Relaxed point defects in KLa5C2Cl10 (P21/c)

Each is one defect in a periodic cell, named by the atoms that it adds and removes. Nearby atoms may have rearranged, and its site needn't be the most stable one. Unless it was free, the lattice is the bulk crystal's, which may come from another functional.

One interstitial H atom (C8Cl40HK4La20, charge +1), loosely relaxed in r2SCAN+rVV10:
73
Lattice="-8.5311 0 -0.0113 -0.0922 0 -14.8173 0 -15.0126 0" pbc="T T T"
La -0.722 -3.519 -14.222
La -4.114 -11.408 -13.987
Cl -3.47 -8.56 -13.862
Cl -0.274 -6.291 -13.84
La -6.481 -8.352 -13.713
La -6.449 -14.54 -13.59
Cl -3.63 -14.213 -13.641
C -6.434 -12.175 -13.636
C -6.467 -10.693 -13.642
Cl -6.431 -2.753 -13.543
Cl -0.751 -0.726 -13.491
Cl -1.228 -11.625 -13.013
Cl -3.359 -4.18 -12.971
La -7.327 -11.341 -11.441
Cl -5.336 -6.707 -11.414
Cl -8.057 -8.562 -11.3
K -2.193 -6.752 -11.35
Cl -0.108 -3.964 -11.244
K -2.163 -14.245 -10.955
Cl -4.287 -11.425 -11.03
Cl -4.831 -1.086 -10.984
Cl -7.539 -14.17 -10.851
La -5.593 -3.874 -10.898
Cl -1.054 -11.6 -9.318
Cl -3.167 -4.137 -9.278
Cl -6.509 -10.308 -8.732
Cl -3.621 -8.257 -8.724
La -6.46 -7.037 -8.734
C -6.483 -4.69 -8.678
C -6.448 -3.214 -8.68
Cl -0.767 -6.734 -8.595
La -6.426 -0.885 -8.597
Cl -4.083 -13.812 -8.468
Cl -0.918 -1.041 -8.416
La -0.275 -3.906 -8.327
La -3.723 -11.055 -8.106
H -1.668 -9.858 -7.194
La -4.986 -4.016 -6.825
La -8.246 -11.192 -6.511
Cl -7.693 -13.998 -6.432
Cl -4.502 -1.238 -6.445
La -2.186 -14.19 -6.311
C -2.141 -11.821 -6.267
C -2.123 -10.342 -6.248
Cl -7.866 -8.344 -6.225
La -2.147 -7.837 -6.119
Cl -4.974 -6.812 -6.098
Cl -2.142 -4.767 -6.123
Cl -5.408 -10.897 -5.605
Cl -7.614 -3.359 -5.568
Cl -3.831 -13.883 -3.992
La -2.978 -11.167 -4
Cl -1.104 -0.796 -4.004
K -6.435 -0.83 -3.928
Cl -4.322 -3.59 -3.842
Cl -8.511 -11.069 -3.657
Cl -0.574 -6.455 -3.622
Cl -3.241 -8.344 -3.472
K -6.399 -8.21 -3.504
La -1.296 -3.643 -3.447
Cl -5.228 -10.866 -1.957
Cl -7.37 -3.414 -1.894
Cl -7.835 -14.306 -1.357
Cl -2.171 -12.273 -1.379
La -2.11 -6.643 -1.15
C -2.125 -4.322 -1.244
C -2.157 -2.845 -1.234
Cl -4.94 -0.789 -1.25
La -2.119 -0.494 -1.248
Cl -8.314 -8.736 -1.061
Cl -5.116 -6.465 -1.038
La -4.49 -3.605 -0.91
La -7.859 -11.519 -0.645

One interstitial H atom (C8Cl40HK4La20, charge -1), loosely relaxed in r2SCAN+rVV10:
73
Lattice="-8.5311 0 -0.0113 -0.0922 0 -14.8173 0 -15.0126 0" pbc="T T T"
La -0.677 -3.524 -14.196
La -4.136 -11.263 -13.98
Cl -3.466 -8.423 -13.835
Cl -0.472 -6.339 -13.77
La -6.524 -14.364 -13.669
C -6.453 -11.973 -13.66
La -6.452 -8.051 -13.693
Cl -3.717 -14.102 -13.625
C -6.471 -10.479 -13.648
H -5.949 -5.164 -13.599
Cl -0.83 -0.678 -13.512
Cl -6.484 -2.339 -13.374
Cl -1.237 -11.498 -12.99
Cl -3.244 -3.952 -12.788
La -7.301 -11.211 -11.456
K -2.155 -6.667 -11.252
Cl -8.047 -8.434 -11.242
Cl -5.185 -6.858 -11.224
Cl -0.104 -4.02 -11.234
K -2.141 -14.239 -10.964
Cl -4.274 -11.386 -11.044
La -5.628 -3.981 -11.001
Cl -7.417 -14.109 -10.905
Cl -4.637 -1.218 -10.831
Cl -0.998 -11.66 -9.334
Cl -3.177 -4.225 -9.253
Cl -6.464 -10.295 -8.733
Cl -3.589 -8.282 -8.677
La -6.458 -7.079 -8.658
C -6.484 -4.728 -8.682
C -6.447 -3.261 -8.708
La -6.384 -0.94 -8.658
Cl -4.067 -13.823 -8.452
Cl -0.746 -6.744 -8.546
Cl -0.894 -1.057 -8.486
La -0.274 -3.93 -8.3
La -3.625 -11.062 -8.047
La -4.984 -4.048 -6.821
La -8.321 -11.18 -6.566
Cl -7.699 -14.044 -6.429
Cl -4.525 -1.269 -6.44
La -2.184 -14.22 -6.284
C -2.142 -11.891 -6.213
C -2.109 -10.411 -6.211
Cl -7.848 -8.38 -6.206
La -2.127 -8.044 -6.144
Cl -4.973 -6.825 -6.072
Cl -2.161 -4.735 -6.097
Cl -5.429 -10.958 -5.596
Cl -7.625 -3.376 -5.546
La -2.991 -11.234 -4.002
Cl -3.816 -13.99 -3.902
K -6.429 -0.893 -3.895
Cl -1.079 -0.834 -3.926
Cl -4.382 -3.615 -3.755
Cl -8.496 -11.056 -3.641
K -6.353 -8.316 -3.582
Cl -0.538 -6.402 -3.602
Cl -3.17 -8.427 -3.475
La -1.405 -3.669 -3.385
Cl -5.244 -10.875 -1.964
Cl -7.401 -3.466 -1.803
Cl -7.88 -14.16 -1.374
Cl -2.178 -12.199 -1.319
Cl -5.077 -6.575 -1.322
La -2.116 -6.675 -1.199
C -2.191 -4.344 -1.152
Cl -5.025 -0.883 -1.188
La -2.226 -0.539 -1.211
Cl -8.217 -8.57 -1.113
C -2.233 -2.877 -1.139
La -7.88 -11.323 -0.646
La -4.6 -3.763 -0.589

One interstitial H atom (C8Cl40HK4La20, atomic moments summing to 0.6 μB), loosely relaxed in r2SCAN+rVV10:
73
Lattice="-8.5311 0 -0.0113 -0.0922 0 -14.8173 0 -15.0126 0" pbc="T T T"
La -0.745 -3.498 -14.223
La -4.116 -11.413 -13.984
Cl -3.488 -8.559 -13.846
Cl -0.285 -6.286 -13.831
C -6.437 -12.194 -13.651
La -6.51 -8.384 -13.695
La -6.464 -14.548 -13.619
Cl -3.646 -14.229 -13.642
C -6.477 -10.716 -13.642
Cl -6.428 -2.75 -13.531
Cl -0.755 -0.715 -13.527
Cl -1.23 -11.661 -13.013
Cl -3.379 -4.185 -12.956
La -7.32 -11.393 -11.436
K -2.234 -6.752 -11.355
Cl -5.423 -6.705 -11.413
Cl -8.154 -8.632 -11.341
Cl -0.119 -3.915 -11.239
Cl -4.261 -11.447 -11.066
Cl -4.779 -1.108 -10.953
K -2.171 -14.323 -10.943
Cl -7.515 -14.25 -10.909
La -5.612 -3.869 -10.863
Cl -0.983 -11.876 -9.305
Cl -3.164 -4.133 -9.274
Cl -6.47 -10.279 -8.788
Cl -3.684 -8.183 -8.787
La -6.469 -7.039 -8.676
Cl -0.752 -6.681 -8.66
C -6.446 -3.2 -8.656
C -6.488 -4.679 -8.647
La -6.408 -0.872 -8.593
Cl -4.126 -13.765 -8.454
Cl -0.908 -1.037 -8.433
La -0.274 -3.879 -8.306
La -3.612 -10.998 -8.131
H -1.648 -9.831 -7.197
La -4.967 -4.009 -6.819
La -8.278 -11.104 -6.597
Cl -7.672 -13.97 -6.446
Cl -4.487 -1.238 -6.448
La -2.181 -14.157 -6.305
C -2.148 -11.82 -6.236
C -2.148 -10.361 -6.162
Cl -7.815 -8.267 -6.183
La -2.118 -7.898 -6.232
Cl -4.955 -6.78 -6.088
Cl -2.119 -4.758 -6.11
Cl -5.42 -10.896 -5.639
Cl -7.592 -3.328 -5.547
La -3.009 -11.176 -3.993
K -6.434 -0.766 -3.959
Cl -1.08 -0.811 -4.004
Cl -3.816 -13.929 -3.93
Cl -4.327 -3.571 -3.832
Cl -8.49 -11.085 -3.658
K -6.373 -8.251 -3.502
Cl -0.49 -6.409 -3.541
Cl -3.203 -8.325 -3.447
La -1.292 -3.645 -3.447
Cl -5.243 -10.848 -1.934
Cl -7.384 -3.375 -1.876
Cl -7.846 -14.31 -1.383
Cl -2.171 -12.278 -1.351
Cl -4.964 -0.793 -1.258
La -2.146 -0.48 -1.292
La -2.114 -6.647 -1.171
C -2.135 -4.312 -1.243
C -2.171 -2.834 -1.239
Cl -8.332 -8.748 -1.042
Cl -5.138 -6.468 -1.017
La -4.494 -3.612 -0.898
La -7.868 -11.528 -0.664
